Relaxed structures from a DFT study of these cases:
- Al on Zn's site with added H near the interface of amorphous Al2O3 on amorphous InGaZn4O7
- Al on Zn's site near the interface of amorphous Al2O3 on amorphous InGaZn4O7

They can include metastable forms and reference structures, such as a clean host or a free molecule. Learned potentials proposed many of the starting structures, and made any amorphous part.

A periodic cell (Al53Ga11HIn11O155Zn43, charge +2), relaxed in r2SCAN:
274
Lattice="11 0 0 0 11 0 0 0 25.5228" pbc="T T T"
O 2.193 0.322 0.03
Al 3.63 1.359 0.037
Zn 3.586 4.375 0.063
Zn 0.556 1.329 0.169
O 5.526 3.89 0.179
Zn 2.359 6.887 0.241
O 8.569 7.776 0.198
Al 10.694 4.592 0.347
Zn 10.537 7.908 0.429
Zn 5.092 8.654 0.374
Ga 6.653 0.52 0.513
O 7.009 9.75 0.604
In 7.567 5.842 0.656
O 3.207 8.816 0.776
Zn 8.618 2.348 1.404
O 5.999 7.213 1.437
O 2.999 5.603 1.455
O 3.957 1.893 1.701
O 10.417 1.574 1.815
O 6.867 1.38 2.135
O 7.741 3.998 2.071
O 10.846 4.487 2.142
O 0.813 7.63 2.12
In 7.705 8.463 2.143
In 5.694 3.206 2.283
Zn 4.467 6.523 2.393
Zn 1.333 5.745 2.537
O 8.664 6.618 2.585
Zn 2.331 8.879 2.562
Zn 10.621 10.904 2.734
Ga 3.032 0.96 3.001
O 9.48 9.375 3.018
O 1.635 10.689 2.999
Zn 0.318 2.795 3.153
O 4.875 4.882 3.354
Zn 10.428 7.67 3.515
In 8.905 4.835 3.641
O 3.769 7.92 3.622
O 6.899 9.553 3.724
Zn 6.311 0.583 3.817
O 2.144 2.408 3.825
O 4.365 10.972 3.816
O 5.417 2.468 4.434
O 1.911 5.493 4.443
Zn 5.17 9.006 4.491
O 10.163 3.385 4.692
In 3.392 3.872 4.663
Ga 8.622 10.009 4.662
O 10.257 0.194 4.785
O 0.911 8.453 4.843
Zn 5.717 5.804 4.872
O 9.902 6.363 5.045
Zn 2.559 7.315 5.026
Zn 1.067 10.419 4.967
O 7.532 5.041 5.292
O 7.599 0.405 5.402
Zn 4.309 0.703 5.617
O 6.351 7.439 5.639
In 0.324 4.842 5.722
Zn 9.413 1.576 5.914
Ga 8.143 6.877 5.949
O 8.927 8.706 5.953
O 4.624 4.686 6.098
O 2.455 0.141 6.185
In 6.439 3.267 6.172
O 4.761 9.766 6.309
O 1.768 3.537 6.598
In 10.819 8.082 6.598
O 3.16 7.86 6.816
Zn 6.535 10.795 6.92
Zn 1.498 1.614 6.964
O 5.37 1.459 7.072
O 8.199 2.483 7.125
Al 2.942 9.64 7.212
Zn 5.421 8.145 7.305
O 0.471 6.212 7.378
O 10.703 1.412 7.581
O 1.077 9.389 7.638
O 8.637 6.846 7.785
Zn 4.658 5.062 8.015
Zn 2.25 6.73 8.038
O 6.229 4.004 8.216
O 6.644 9.573 8.412
Zn 9.708 2.839 8.529
Ga 1.953 3.795 8.467
Zn 4.208 1.132 8.592
O 5.535 6.731 8.601
Zn 0.135 10.798 8.612
O 2.537 2.077 8.844
Zn 6.978 2.31 8.762
Zn 7.279 5.597 8.823
O 3.634 10.229 8.763
O 3.006 5.174 8.923
Zn 10.188 5.719 8.908
In 8.295 8.509 9.135
O 0.357 3.976 9.345
O 8.768 4.449 9.343
O 9.531 10.114 9.597
O 5.678 1.307 9.929
O 2.422 7.586 9.853
O 8.53 2.023 10.047
H 3.21 7.081 10.108
Zn 5.715 10.196 10.142
O 10.478 7.134 10.211
O 1.145 10.969 10.289
O 7.553 7.072 10.443
Zn 5.595 7.176 10.483
In 2.812 9.648 10.658
Ga 8.585 0.344 10.752
In 2.144 1.702 10.958
Ga 8.416 3.676 11.091
Ga 1.038 7.195 11.118
O 4.706 8.787 11.167
Zn 0.379 4.377 11.296
O 7.258 10.253 11.295
Ga 5.426 2.439 11.373
O 3.716 3.134 11.409
O 6.594 3.887 11.366
Zn 10.753 9.929 11.377
Zn 8.997 6.944 11.743
O 3.54 0.308 11.753
O 9.604 4.948 11.821
Zn 3.491 4.922 11.997
O 1.244 8.793 11.962
O 9.768 0.403 12.141
O 0.722 2.668 12.117
O 1.662 5.74 12.082
O 4.97 6.142 12.07
O 9.47 8.665 12.595
Zn 6.535 5.276 12.827
O 8.494 2.662 12.879
Zn 4.768 7.893 13.023
Zn 7.818 9.606 13.036
O 5.66 1.609 13.117
Ga 10.202 1.952 13.077
Al 4.133 0.522 13.38
O 8.047 6.25 13.615
Zn 0.052 8.638 13.688
Zn 9.697 5.269 13.782
O 3.005 7.542 13.861
Ga 7.159 2.398 14.115
Zn 1.565 2.722 14.128
O 2.83 4.475 14.091
Al 1.967 6.101 14.07
O 6.401 8.361 14.086
O 3.175 1.661 14.214
Zn 4.384 3.169 14.199
O 0.205 6.736 14.195
O 4.266 9.98 14.309
O 0.209 1.249 14.378
O 10.643 3.779 14.383
O 6.222 4.047 14.365
O 7.257 10.681 14.587
O 1.282 9.659 14.796
Al 2.887 8.926 14.942
Al 7.61 7.333 14.981
Al 5.836 9.796 15.252
Al 0.396 0.018 15.537
O 7.846 1.91 15.769
O 9.111 7.822 15.834
O 1.758 5.944 15.917
O 9.748 10.423 15.941
Al 8.172 0.201 15.983
O 4.35 5.704 16.011
Al 0.138 6.753 16.025
Al 10.82 3.816 16.116
Al 5.929 4.804 16.077
O 1.563 3.255 16.221
O 4.598 3.251 16.188
Al 2.981 4.466 16.163
O 6.814 6.407 16.215
O 5.362 0.176 16.542
O 10.116 5.434 16.587
O 3.21 8.402 16.58
O 6.43 8.922 16.688
O 0.945 0.549 17.035
O 7.423 4.181 16.99
Al 9.766 8.983 16.98
Al 4.874 1.785 17.145
O 0.371 8.213 17.05
O 9.897 2.899 17.235
Al 1.656 2.005 17.52
Al 8 2.555 17.53
Al 3.583 6.509 17.453
Al 8.596 5.365 17.57
O 7.771 0.032 17.723
Al 6.466 7.476 17.8
Al 1.952 8.661 17.832
O 3.315 1.54 17.948
O 3.078 4.762 17.935
Al 6.118 10.26 17.98
O 6.205 2.354 18.214
O 5.085 6.547 18.447
O 7.829 6.619 18.561
O 2.461 7.212 18.632
O 9.504 9.441 18.673
O 2.24 10.049 18.835
O 1.127 2.957 18.905
O 8.826 1.916 19.086
Al 10.239 3.084 19.104
O 9.205 4.583 19.113
O 5.994 8.829 19.069
Al 8.972 0.156 19.249
O 5.12 0.152 19.316
Al 3.354 0.348 19.26
Al 2.53 4.198 19.491
Al 5.774 3.114 19.732
O 3.969 3.126 20.105
O 6.49 4.706 20.069
O 1.155 5.305 20.069
Al 5.223 5.939 20.107
O 0.749 8.418 20.142
Al 10.02 8.513 20.075
Al 8.211 5.632 20.169
O 10.696 0.264 20.267
Al 2.04 6.972 20.338
Al 1.202 10.152 20.424
O 9.359 7.002 20.484
O 3.592 5.596 20.645
Al 5.058 8.658 20.574
O 7.777 10.821 20.558
O 2.469 0.432 20.795
Al 6.127 0.36 20.863
O 10.568 3.038 20.942
O 3.324 8.354 20.979
O 5.928 2.082 21.156
O 5.874 7.178 21.204
Al 0.585 4.383 21.43
Al 10.761 1.44 21.677
O 9.535 9.2 21.656
O 5.311 10.004 21.661
Al 4.28 2.645 21.852
O 8.38 5.561 22.042
O 2.199 3.784 22.064
O 1.841 6.649 22.145
Al 9.034 7.311 22.205
Al 8.419 10.499 22.235
O 0.97 10.074 22.365
O 9.249 1.145 22.53
Al 3.3 5.354 22.519
Al 2.369 0.329 22.585
Al 2.979 8.095 22.746
O 3.978 1.164 22.782
O 4.728 4.1 22.822
O 6.851 0.335 23.004
O 1.082 1.621 22.952
O 10.8 4.827 22.975
O 7.644 7.95 23.028
Al 5.984 7.239 23.098
O 4.216 6.856 23.177
O 10.435 7.51 23.299
O 7.563 3.392 23.411
Al 8.966 4.59 23.351
Al 10.626 9.329 23.382
Al 5.086 10.584 23.39
O 3.271 9.865 23.502
Al 7.912 1.673 23.556
Al 0.811 6.372 23.653
Al 1.652 3.275 23.779
O 8.976 9.967 23.908
Al 6.05 4.228 24.009
O 2.305 5.12 24.115
O 5.77 8.891 24.106
O 6.533 5.894 24.228
O 1.929 7.893 24.215
Al 7.716 8.909 24.57
O 3.027 2.744 24.76
Al 2.125 9.579 25.019
O 5.059 0.425 25.096
O 0.404 3.17 25.112
O 9.082 4.748 25.138
O 0.303 9.568 25.103
O 8.025 1.492 25.287
O 0.37 6.157 25.439

A periodic cell (Al53Ga11HIn11O155Zn43, charge +2), relaxed in HSE06:
274
Lattice="11 0 0 0 11 0 0 0 25.5228" pbc="T T T"
O 2.188 0.289 0.033
Al 3.622 1.324 0.023
Zn 0.555 1.318 0.124
Zn 3.59 4.34 0.051
O 5.526 3.859 0.165
Zn 2.381 6.837 0.168
O 8.564 7.754 0.194
Al 10.694 4.59 0.322
Zn 10.548 7.901 0.412
Zn 5.102 8.631 0.357
Ga 6.657 0.499 0.476
In 7.567 5.836 0.633
O 7.002 9.729 0.582
O 3.207 8.777 0.742
Zn 8.636 2.322 1.376
O 3.011 5.593 1.432
O 6.018 7.19 1.438
O 3.976 1.845 1.689
O 10.446 1.56 1.804
O 6.868 1.372 2.097
O 7.766 3.991 2.054
O 10.86 4.478 2.12
O 0.814 7.613 2.136
In 7.729 8.455 2.114
In 5.718 3.183 2.251
Zn 4.469 6.502 2.381
Zn 1.351 5.742 2.525
Zn 2.348 8.843 2.527
O 8.688 6.631 2.632
Zn 10.692 10.904 2.751
O 9.495 9.405 2.947
Ga 3.062 0.931 3.001
O 1.686 10.649 3.041
Zn 0.358 2.78 3.125
O 4.892 4.84 3.318
Zn 10.41 7.685 3.51
In 8.967 4.804 3.603
O 3.78 7.896 3.634
O 6.919 9.556 3.67
Zn 6.354 0.552 3.776
O 2.191 2.392 3.82
O 4.389 10.965 3.852
O 5.443 2.455 4.45
O 1.951 5.464 4.437
Zn 5.23 8.956 4.45
In 3.429 3.864 4.634
Ga 8.665 10.002 4.603
O 10.215 3.352 4.679
O 10.321 0.154 4.795
Zn 5.749 5.734 4.842
O 0.864 8.414 4.899
Zn 2.535 7.33 5.039
Zn 1.114 10.349 5.025
O 9.969 6.249 5.053
O 7.571 4.986 5.245
O 7.674 0.409 5.345
Zn 4.393 0.783 5.585
O 6.388 7.38 5.571
In 0.409 4.761 5.729
O 8.93 8.592 5.744
Zn 9.482 1.582 5.89
Ga 8.165 6.803 5.862
O 4.639 4.664 6.08
In 6.487 3.241 6.185
O 2.517 0.018 6.288
O 5.01 9.745 6.292
O 1.855 3.501 6.641
In 10.719 7.85 6.552
O 3.038 7.992 6.814
Zn 6.706 10.895 6.962
O 5.409 1.456 7.069
Zn 1.625 1.559 7.098
O 8.218 2.419 7.142
Al 3.43 9.678 7.146
Zn 5.847 8.191 7.309
O 0.605 6.108 7.39
O 10.765 1.468 7.57
O 8.734 6.887 7.705
O 0.42 9.247 7.902
Zn 4.709 5.105 7.968
O 6.287 4.049 8.175
Zn 2.4 6.802 8.175
O 6.875 9.589 8.412
Ga 1.993 3.84 8.494
O 5.585 6.756 8.526
Zn 4.28 1.212 8.643
Zn 9.743 2.858 8.556
H 0.937 8.771 8.595
Zn 7.053 2.412 8.837
Zn 7.336 5.643 8.844
O 3.807 10.272 8.759
Zn 10.957 10.966 8.755
O 2.593 2.122 8.887
Zn 10.27 5.704 8.934
O 3.109 5.174 9.059
In 8.541 8.485 9.207
O 8.805 4.466 9.34
O 0.413 3.996 9.387
O 2.052 7.947 9.639
O 9.482 10.213 9.801
O 5.743 1.38 9.935
O 8.597 2.064 10.104
Zn 5.789 10.212 10.139
O 10.351 7.186 10.2
O 1.185 0.03 10.279
O 7.545 7.114 10.4
Zn 5.566 7.248 10.401
In 2.833 9.645 10.624
Ga 8.546 0.431 10.932
In 2.171 1.734 11.025
Ga 1.007 7.318 11.009
Ga 8.443 3.708 11.129
O 4.72 8.831 11.138
O 6.614 3.92 11.33
Zn 3.468 5.117 11.287
Ga 5.435 2.48 11.391
O 3.733 3.201 11.415
Zn 0.42 4.418 11.368
Zn 10.806 10.059 11.494
O 7.167 10.419 11.452
O 3.562 0.321 11.728
O 9.622 4.972 11.843
Zn 8.935 6.958 11.783
O 1.699 5.832 11.929
O 4.951 6.167 11.95
O 1.21 8.834 12.015
O 0.729 2.691 12.158
O 9.781 0.47 12.265
O 9.434 8.662 12.647
Zn 6.461 5.296 12.799
O 8.454 2.676 12.888
Zn 4.74 7.889 12.97
O 5.657 1.643 13.11
Zn 7.789 9.589 13.087
Ga 10.192 2.045 13.186
Al 4.156 0.533 13.36
O 7.999 6.253 13.609
Zn 0.044 8.576 13.704
Zn 9.677 5.306 13.813
O 3.018 7.562 13.873
Ga 7.122 2.43 14.128
Zn 4.318 3.259 14.112
Al 2.033 6.107 14.095
O 6.348 8.345 14.093
O 3.189 1.678 14.158
Zn 1.577 2.71 14.167
O 2.727 4.456 14.204
O 0.245 6.669 14.233
O 6.181 4.071 14.345
O 4.242 10.003 14.306
O 0.221 1.274 14.441
O 10.514 3.735 14.402
O 7.214 10.659 14.625
O 1.247 9.649 14.824
Al 2.866 8.951 14.945
Al 7.562 7.329 14.985
Al 5.792 9.783 15.264
Al 0.371 0.011 15.566
O 7.807 1.9 15.771
O 9.053 7.828 15.834
Al 8.133 0.193 15.997
O 4.338 5.681 16.013
O 1.829 6.019 15.998
O 9.717 10.428 15.959
Al 10.76 3.775 16.122
Al 5.899 4.788 16.069
Al 0.187 6.719 16.068
O 4.57 3.229 16.155
Al 2.966 4.434 16.162
O 6.793 6.386 16.221
O 1.5 3.261 16.255
O 5.323 0.162 16.558
O 10.11 5.421 16.586
O 3.187 8.435 16.583
O 6.38 8.905 16.694
O 7.399 4.166 16.978
Al 9.731 8.97 16.97
O 0.917 0.54 17.066
Al 4.839 1.78 17.13
O 0.336 8.203 17.061
O 9.848 2.88 17.255
Al 3.513 6.487 17.418
Al 1.617 2.002 17.54
Al 7.961 2.543 17.537
Al 8.563 5.358 17.556
O 7.734 0.023 17.733
Al 6.421 7.459 17.794
Al 1.928 8.66 17.826
O 3.283 1.538 17.95
O 3.068 4.727 17.938
Al 6.084 10.245 17.977
O 6.165 2.352 18.209
O 5.024 6.556 18.437
O 7.783 6.596 18.558
O 2.417 7.2 18.619
O 9.479 9.435 18.668
O 2.215 10.036 18.844
O 1.09 2.946 18.926
O 8.787 1.904 19.097
Al 10.198 3.073 19.113
O 9.172 4.577 19.107
O 5.979 8.82 19.073
Al 8.941 0.143 19.244
O 5.088 0.135 19.316
Al 3.326 0.339 19.252
Al 2.508 4.182 19.489
Al 5.737 3.104 19.727
O 3.94 3.11 20.116
O 6.45 4.697 20.06
O 1.139 5.289 20.071
Al 5.189 5.935 20.082
Al 9.998 8.51 20.065
Al 8.176 5.628 20.152
O 0.725 8.408 20.15
O 10.672 0.25 20.265
Al 2.021 6.957 20.326
Al 1.178 10.142 20.419
O 9.318 7.005 20.465
O 3.571 5.579 20.642
Al 5.042 8.645 20.565
O 7.756 10.808 20.56
Al 6.104 0.344 20.846
O 2.443 0.423 20.789
O 10.538 3.026 20.953
O 3.311 8.334 20.968
O 5.904 2.065 21.148
O 5.849 7.161 21.195
Al 0.57 4.364 21.424
Al 10.749 1.421 21.671
O 9.515 9.187 21.652
O 5.298 9.991 21.654
Al 4.265 2.625 21.85
O 8.37 5.549 22.025
O 2.178 3.772 22.067
O 1.83 6.629 22.134
Al 9.017 7.299 22.186
Al 8.404 10.489 22.227
O 0.95 10.071 22.358
O 9.24 1.125 22.528
Al 3.283 5.338 22.505
Al 2.352 0.314 22.573
Al 2.97 8.075 22.725
O 3.957 1.149 22.783
O 4.708 4.075 22.828
O 6.84 0.323 23.003
O 1.067 1.606 22.953
O 10.787 4.822 22.967
O 7.631 7.918 23.024
Al 5.969 7.219 23.081
O 4.202 6.837 23.172
Al 8.957 4.586 23.335
O 10.418 7.495 23.28
O 7.561 3.383 23.405
Al 10.611 9.311 23.361
Al 5.073 10.566 23.375
Al 7.902 1.662 23.536
O 3.258 9.848 23.485
Al 0.791 6.362 23.627
Al 1.642 3.262 23.77
O 8.961 9.944 23.897
Al 6.043 4.21 23.996
O 2.303 5.108 24.113
O 5.762 8.87 24.087
O 6.515 5.876 24.225
O 1.911 7.883 24.182
Al 7.706 8.883 24.552
O 2.991 2.714 24.778
Al 2.118 9.555 24.993
O 5.054 0.402 25.081
O 0.386 3.164 25.092
O 9.078 4.751 25.124
O 0.296 9.55 25.08
O 8.024 1.478 25.265
O 0.37 6.152 25.422
